Relaxed structures from a DFT study of Mg on Si's site next to P on Si's site in Si3N4 (P63/m)

They can include metastable forms, forms that only their symmetry keeps from distorting, and reference structures, such as a clean host or a free molecule. Many lattices were held, and may come from another functional. Learned potentials proposed many of the starting structures, and made any amorphous part.

A supercell with the defect (1 Mg, 48 N, 1 P and 34 Si atoms, net moment 1 μB), relaxed in r2SCAN:
84
Lattice="3.8027 -6.5865 -5.8122 3.8027 6.5865 -5.8122 7.6055 0 5.8122" pbc="T T T"
N 6.571 2.185 -9.457
N 6.301 -1.934 -9.432
N 9.96 -0.26 -9.445
Si 5.405 -1.502 -8.008
P 9.996 -1.113 -8.013
N 5.235 0.216 -7.996
Si 7.374 2.688 -8.005
N 10.019 -0.118 -6.803
N 6.212 -1.985 -6.568
Si 9.818 1.558 -6.594
Si 7.806 -2.687 -6.504
Si 5.194 1.149 -6.54
N 6.585 2.182 -6.542
N 5.171 -4.647 -5.092
Si 3.591 -3.919 -5.092
N 8.517 -2.268 -5.079
N 3.809 -2.204 -5.113
Si 5.409 -1.529 -5.09
Si 13.087 -1.495 -5.073
Mg 10.015 -1.06 -5.084
N 5.236 0.201 -5.086
N 12.807 0.213 -5.089
N 8.992 1.948 -5.104
Si 7.414 2.653 -5.092
N 4.828 4.387 -5.106
N 7.61 4.377 -5.063
Si 6.225 5.396 -5.11
N 11.568 -2.308 -5.041
Si 5.996 -5.069 -3.629
N 7.583 -4.431 -3.602
Si 7.796 -2.692 -3.645
N 6.199 -1.994 -3.62
N 2.433 -0.218 -3.613
Si 5.204 1.143 -3.632
Si 12.756 1.174 -3.633
Si 9.82 1.561 -3.596
N 3.823 2.193 -3.632
N 6.596 2.187 -3.627
N 11.41 2.249 -3.638
Si 4.05 3.899 -3.642
N 10.012 4.631 -3.624
N 10.04 -0.064 -3.441
N 11.411 -2.197 -2.28
N 5.159 -4.558 -2.214
Si 11.201 -3.927 -2.196
N 3.79 -2.19 -2.161
N 8.62 -2.185 -2.181
Si 5.387 -1.528 -2.177
Si 2.423 -1.155 -2.17
Si 10.003 -1.122 -2.182
N 5.227 0.201 -2.179
Si 7.376 2.692 -2.165
N 4.884 4.426 -2.182
Si 9.195 5.097 -2.173
N 8.984 2.096 -2.144
N 7.535 4.458 -2.14
N 3.794 2.179 -0.784
Si 8.977 -5.414 -0.73
N 7.609 -4.367 -0.716
N 10.393 -4.404 -0.738
Si 7.821 -2.653 -0.727
N 6.223 -1.97 -0.72
N 2.396 -0.213 -0.716
N 10.016 -0.224 -0.697
Si 5.175 1.153 -0.731
Si 2.21 1.511 -0.735
Si 9.824 1.495 -0.736
N 6.591 2.17 -0.718
N 11.412 2.183 -0.734
Si 11.623 3.892 -0.745
N 10.05 4.636 -0.737
N 8.614 -2.141 0.733
Si 5.392 -1.516 0.725
Si 10.035 -1.156 0.74
N 5.193 0.206 0.723
N 9 1.872 0.733
Si 7.434 2.585 0.738
Si 7.811 -2.642 2.176
Si 5.173 1.153 2.178
Si 9.841 1.496 2.184
N 6.593 2.141 2.176
N 8.619 -2.158 3.631
N 5.224 0.218 3.635
N 8.982 1.956 3.623

A supercell with the defect (1 Mg, 48 N, 1 P and 34 Si atoms, net moment 1 μB), relaxed in HSE06:
84
Lattice="3.8027 -6.5865 -5.8122 3.8027 6.5865 -5.8122 7.6055 0 5.8122" pbc="T T T"
N 6.57 2.184 -9.457
N 6.298 -1.939 -9.433
N 9.961 -0.261 -9.444
Si 5.399 -1.505 -8.009
P 9.996 -1.112 -8.013
N 5.235 0.215 -7.996
Si 7.372 2.689 -8.005
N 10.02 -0.115 -6.806
N 6.209 -1.986 -6.57
Si 9.819 1.561 -6.594
Si 7.803 -2.688 -6.505
Si 5.193 1.147 -6.539
N 6.584 2.182 -6.542
N 5.171 -4.647 -5.09
Si 3.591 -3.918 -5.092
N 8.511 -2.267 -5.079
N 3.81 -2.205 -5.109
Si 5.409 -1.532 -5.09
Si 13.098 -1.491 -5.074
Mg 10.006 -1.053 -5.082
N 5.235 0.199 -5.085
N 12.81 0.213 -5.089
N 8.993 1.949 -5.103
Si 7.413 2.653 -5.093
N 4.827 4.388 -5.104
N 7.611 4.377 -5.063
Si 6.226 5.396 -5.11
N 11.568 -2.31 -5.05
Si 5.995 -5.069 -3.627
N 7.582 -4.433 -3.6
Si 7.795 -2.693 -3.643
N 6.199 -1.994 -3.62
N 2.431 -0.218 -3.613
Si 5.203 1.142 -3.631
Si 12.754 1.174 -3.63
Si 9.822 1.566 -3.594
N 3.824 2.193 -3.631
N 6.595 2.187 -3.628
N 11.411 2.251 -3.637
Si 4.051 3.898 -3.64
N 10.013 4.631 -3.624
N 10.046 -0.059 -3.437
N 11.41 -2.197 -2.293
N 5.158 -4.557 -2.213
Si 11.201 -3.921 -2.197
N 3.789 -2.19 -2.159
N 8.621 -2.184 -2.181
Si 5.387 -1.53 -2.177
Si 2.424 -1.154 -2.17
Si 10.009 -1.122 -2.182
N 5.226 0.2 -2.178
Si 7.375 2.693 -2.167
N 4.883 4.428 -2.181
Si 9.194 5.096 -2.174
N 8.982 2.096 -2.143
N 7.533 4.458 -2.135
N 3.793 2.179 -0.785
Si 8.978 -5.413 -0.73
N 7.611 -4.366 -0.715
N 10.393 -4.403 -0.739
Si 7.824 -2.653 -0.727
N 6.225 -1.97 -0.721
N 2.396 -0.212 -0.716
N 10.016 -0.224 -0.697
Si 5.172 1.152 -0.732
Si 2.208 1.512 -0.735
Si 9.825 1.493 -0.738
N 6.59 2.169 -0.72
N 11.412 2.182 -0.734
Si 11.625 3.89 -0.745
N 10.049 4.633 -0.739
N 8.616 -2.141 0.733
Si 5.392 -1.517 0.724
Si 10.038 -1.156 0.74
N 5.195 0.205 0.724
N 9.001 1.872 0.733
Si 7.433 2.571 0.736
Si 7.814 -2.64 2.177
Si 5.172 1.152 2.179
Si 9.842 1.497 2.186
N 6.593 2.143 2.175
N 8.62 -2.159 3.633
N 5.225 0.217 3.636
N 8.981 1.957 3.623

A supercell with the defect (1 Mg, 48 N, 1 P and 34 Si atoms, net moment 1 μB), relaxed in PBEsol:
84
Lattice="3.8027 -6.5865 -5.8122 3.8027 6.5865 -5.8122 7.6055 0 5.8122" pbc="T T T"
N 6.555 2.181 -9.458
N 6.312 -1.942 -9.43
N 9.959 -0.246 -9.449
Si 5.415 -1.515 -8.009
P 10.006 -1.104 -8.018
N 5.23 0.204 -7.996
Si 7.355 2.689 -8.006
N 10.021 -0.106 -6.804
N 6.229 -1.993 -6.566
Si 9.81 1.572 -6.594
Si 7.829 -2.689 -6.51
Si 5.181 1.137 -6.54
N 6.569 2.18 -6.542
N 5.164 -4.633 -5.092
Si 3.575 -3.92 -5.092
N 8.545 -2.264 -5.078
N 3.812 -2.204 -5.115
Si 5.42 -1.543 -5.091
Si 13.066 -1.526 -5.071
Mg 10.058 -1.052 -5.087
N 5.23 0.187 -5.087
N 12.797 0.194 -5.088
N 8.981 1.957 -5.104
Si 7.396 2.655 -5.093
N 4.843 4.387 -5.107
N 7.611 4.377 -5.068
Si 6.234 5.409 -5.112
N 11.565 -2.309 -5.033
Si 5.989 -5.058 -3.629
N 7.585 -4.433 -3.6
Si 7.816 -2.698 -3.642
N 6.214 -2.004 -3.622
N 2.443 -0.204 -3.612
Si 5.193 1.131 -3.632
Si 12.743 1.156 -3.636
Si 9.81 1.58 -3.596
N 3.822 2.193 -3.634
N 6.58 2.184 -3.628
N 11.409 2.249 -3.638
Si 4.063 3.9 -3.643
N 10.022 4.619 -3.625
N 10.041 -0.052 -3.441
N 5.15 -4.544 -2.215
Si 11.182 -3.926 -2.196
N 3.791 -2.19 -2.162
N 8.636 -2.188 -2.179
N 11.41 -2.193 -2.248
Si 5.396 -1.543 -2.176
Si 2.433 -1.141 -2.169
Si 10.009 -1.111 -2.177
N 5.225 0.186 -2.179
Si 7.355 2.702 -2.164
N 4.9 4.423 -2.183
N 7.533 4.46 -2.163
Si 9.198 5.076 -2.172
N 8.973 2.117 -2.144
N 3.796 2.181 -0.79
Si 8.966 -5.435 -0.727
N 7.609 -4.369 -0.713
N 10.377 -4.41 -0.736
Si 7.838 -2.658 -0.724
N 6.235 -1.982 -0.72
N 2.401 -0.196 -0.717
N 10.02 -0.208 -0.697
Si 5.17 1.142 -0.731
Si 2.204 1.529 -0.737
Si 9.811 1.512 -0.736
N 6.574 2.171 -0.717
N 11.408 2.184 -0.736
Si 11.635 3.893 -0.745
N 10.061 4.628 -0.736
N 8.63 -2.138 0.733
Si 5.398 -1.53 0.725
Si 10.046 -1.142 0.742
N 5.188 0.192 0.722
N 8.983 1.874 0.732
Si 7.419 2.619 0.74
Si 7.827 -2.642 2.177
Si 5.17 1.138 2.18
Si 9.831 1.513 2.182
N 6.577 2.141 2.178
N 8.635 -2.155 3.631
N 5.219 0.2 3.635
N 8.972 1.97 3.622

A supercell with the defect (1 Mg, 48 N, 1 P and 34 Si atoms, net moment 1 μB), relaxed in RPBE:
84
Lattice="3.8027 -6.5865 -5.8122 3.8027 6.5865 -5.8122 7.6055 0 5.8122" pbc="T T T"
N 9.954 -0.246 -9.45
N 6.558 2.178 -9.459
N 6.316 -1.935 -9.43
Si 5.417 -1.512 -8.009
P 10.001 -1.103 -8.016
N 5.235 0.206 -7.996
Si 7.357 2.688 -8.007
N 10.016 -0.106 -6.799
N 6.226 -1.99 -6.567
Si 9.809 1.571 -6.594
Si 7.825 -2.687 -6.506
Si 5.184 1.138 -6.54
N 6.573 2.177 -6.542
N 5.162 -4.64 -5.093
Si 3.577 -3.922 -5.092
N 8.542 -2.258 -5.078
N 3.812 -2.205 -5.118
Si 5.419 -1.541 -5.091
Si 13.074 -1.519 -5.07
Mg 10.053 -1.05 -5.086
N 5.236 0.189 -5.086
N 12.796 0.197 -5.089
N 8.98 1.95 -5.104
Si 7.399 2.653 -5.093
N 4.84 4.389 -5.107
N 7.611 4.376 -5.066
Si 6.232 5.407 -5.112
N 11.568 -2.31 -5.028
Si 5.989 -5.058 -3.63
N 7.584 -4.431 -3.601
Si 7.814 -2.694 -3.645
N 6.212 -2.001 -3.622
N 2.44 -0.207 -3.612
Si 5.196 1.132 -3.631
Si 12.744 1.159 -3.635
Si 9.81 1.576 -3.595
N 3.822 2.192 -3.634
N 6.584 2.181 -3.627
N 11.409 2.25 -3.639
Si 4.063 3.899 -3.642
N 10.022 4.625 -3.625
N 10.037 -0.054 -3.441
N 11.41 -2.195 -2.261
N 5.149 -4.548 -2.215
Si 11.185 -3.93 -2.196
N 3.791 -2.19 -2.162
N 8.632 -2.184 -2.18
Si 5.395 -1.541 -2.177
Si 2.43 -1.143 -2.169
Si 10.006 -1.111 -2.179
N 5.23 0.189 -2.178
Si 7.359 2.699 -2.164
N 4.894 4.423 -2.181
N 7.535 4.459 -2.153
Si 9.199 5.081 -2.172
N 8.975 2.114 -2.144
N 3.795 2.18 -0.787
Si 8.967 -5.431 -0.728
N 7.608 -4.368 -0.713
N 10.381 -4.412 -0.737
Si 7.835 -2.655 -0.725
N 6.234 -1.977 -0.72
N 2.396 -0.2 -0.717
N 10.018 -0.212 -0.698
Si 5.171 1.143 -0.731
Si 2.204 1.525 -0.736
Si 9.813 1.508 -0.737
N 6.579 2.168 -0.716
N 11.409 2.183 -0.735
Si 11.634 3.893 -0.745
N 10.062 4.634 -0.736
N 8.625 -2.133 0.733
Si 5.398 -1.527 0.725
Si 10.043 -1.144 0.741
N 5.191 0.194 0.722
N 8.984 1.868 0.732
Si 7.422 2.608 0.741
Si 7.824 -2.64 2.177
Si 5.17 1.14 2.179
Si 9.832 1.508 2.182
N 6.581 2.137 2.177
N 8.63 -2.152 3.631
N 5.223 0.204 3.635
N 8.972 1.964 3.622
